Relaxed crystal structures

Ca2H2Te3 (R-3m), relaxed in r2SCAN+rVV10:
{"group": "R-3m", "cell": {"a": 4.687, "c": 30.966}, "sites": [["Te", "3a", 0, 0, 0], ["Ca", "6c", 0, 0, 0.3913], ["Te", "6c", 0, 0, 0.2253], ["H", "6c", 0, 0, 0.1718]]}

Ca2H2Te3 (C2/m), no spin, relaxed in r2SCAN+rVV10:
{"group": "C2/m", "cell": {"a": 7.512, "b": 4.613, "c": 11.12, "beta": 100.86}, "sites": [["Te", "2a", 0, 0, 0], ["Ca", "4i", 0.384, 0, 0.17], ["Te", "4i", 0.7805, 0, 0.3484], ["H", "4i", 0.9547, 0, 0.2723]]}

Li2Mg2Te3 (R-3m), relaxed in r2SCAN+rVV10:
{"group": "R-3m", "cell": {"a": 4.644, "c": 32.115}, "sites": [["Te", "3a", 0, 0, 0], ["Li", "6c", 0, 0, 0.3048], ["Te", "6c", 0, 0, 0.2195], ["Mg", "6c", 0, 0, 0.0943]]}

Al2SnTe4 (R-3m), relaxed in PBEsol:
{"group": "R-3m", "cell": {"a": 4.215, "c": 44.418}, "sites": [["Sn", "3a", 0, 0, 0], ["Al", "6c", 0, 0, 0.2337], ["Te", "6c", 0, 0, 0.1263], ["Te", "6c", 0, 0, 0.291]]}

ScAl2Te4 (R-3m), relaxed in PBEsol:
{"group": "R-3m", "cell": {"a": 4.124, "c": 42.942}, "sites": [["Sc", "3a", 0, 0, 0], ["Al", "6c", 0, 0, 0.235], ["Te", "6c", 0, 0, 0.1269], ["Te", "6c", 0, 0, 0.2954]]}

Tl2Ga2Te3 (R-3m), relaxed in PBEsol:
{"group": "R-3m", "cell": {"a": 4.231, "c": 43.174}, "sites": [["Te", "3a", 0, 0, 0], ["Tl", "6c", 0, 0, 0.378], ["Te", "6c", 0, 0, 0.2226], ["Ga", "6c", 0, 0, 0.4717]]}

Tl2In2Te3 (R-3m), relaxed in r2SCAN+rVV10:
{"group": "R-3m", "cell": {"a": 4.421, "c": 44.8}, "sites": [["Te", "3a", 0, 0, 0], ["Tl", "6c", 0, 0, 0.3749], ["Te", "6c", 0, 0, 0.2276], ["In", "6c", 0, 0, 0.4689]]}

Tl2In2Te3 (R-3m), no spin, relaxed in r2SCAN+rVV10:
{"group": "R-3m", "cell": {"a": 4.389, "c": 45.533}, "sites": [["Te", "3a", 0, 0, 0], ["Tl", "6c", 0, 0, 0.3748], ["Te", "6c", 0, 0, 0.1063], ["In", "6c", 0, 0, 0.4694]]}

Tl2In2Te3 (R-3m), no spin, relaxed in r2SCAN+rVV10:
{"group": "R-3m", "cell": {"a": 4.415, "c": 44.502}, "sites": [["Te", "3a", 0, 0, 0], ["Tl", "6c", 0, 0, 0.2912], ["Te", "6c", 0, 0, 0.1054], ["In", "6c", 0, 0, 0.4687]]}

Tl2In2Te3 (R-3m), relaxed in r2SCAN:
{"group": "R-3m", "cell": {"a": 4.456, "c": 45.742}, "sites": [["Te", "3a", 0, 0, 0], ["Tl", "6c", 0, 0, 0.2923], ["Te", "6c", 0, 0, 0.1073], ["In", "6c", 0, 0, 0.4694]]}
